Relaxed structures: Cmcm ZrSi2(001) on P42/mnm TiO2(100)

2 cells of ZrSi2(001) on 4 of TiO2(100), with [100] along [01-2]; the film is strained by +1.7% and −2.1% in the plane and +0.1% along its normal. The learned potential PET-MAD placed the film on the substrate, for up to three pairs of terminations. DFT then relaxed up to 6 Å on each side of the interface, with the rest of the substrate held and the rest of the film rigid, and the same atoms of each slab alone.

The strained slab of Cmcm ZrSi2(001) alone (28 Si and 14 Zr atoms), relaxed in r2SCAN+rVV10:
42
Lattice="5.9148 4.5875 0 -5.9148 4.5875 0 0 0 25.6" pbc="T T F"
Si -1.161 1.025 7.188
Si 1.797 3.319 7.188
Si -1.596 4.638 7.397
Zr -4.366 5.16 7.358
Si 1.361 6.932 7.397
Zr -1.409 7.454 7.358
Si -3.046 3.454 9.036
Si -0.088 5.747 9.037
Si 2.603 2.255 9.131
Zr -0.257 2.89 9.084
Si 5.561 4.549 9.131
Zr 2.7 5.184 9.084
Si -1.303 1.184 10.944
Si 1.655 3.478 10.944
Si -1.57 4.588 10.948
Si 1.388 6.881 10.948
Zr -4.35 5.122 10.973
Zr -1.393 7.416 10.973
Si 2.592 2.259 12.799
Zr -0.29 2.923 12.799
Si -3.053 3.439 12.798
Si 5.55 4.553 12.799
Zr 2.668 5.217 12.799
Si -0.096 5.733 12.798
Si -1.324 1.203 14.636
Si 1.634 3.497 14.636
Si -1.574 4.588 14.593
Zr -4.342 5.106 14.609
Si 1.384 6.882 14.593
Zr -1.384 7.4 14.609
Si 2.578 2.279 16.459
Zr -0.276 2.908 16.512
Si -3.055 3.446 16.494
Si 5.535 4.573 16.459
Zr 2.682 5.202 16.512
Si -0.098 5.74 16.494
Si -1.63 4.663 18.13
Si 1.327 6.956 18.13
Zr -4.364 5.136 18.224
Zr -1.406 7.43 18.224
Si -1.171 1.008 18.434
Si 1.786 3.301 18.434
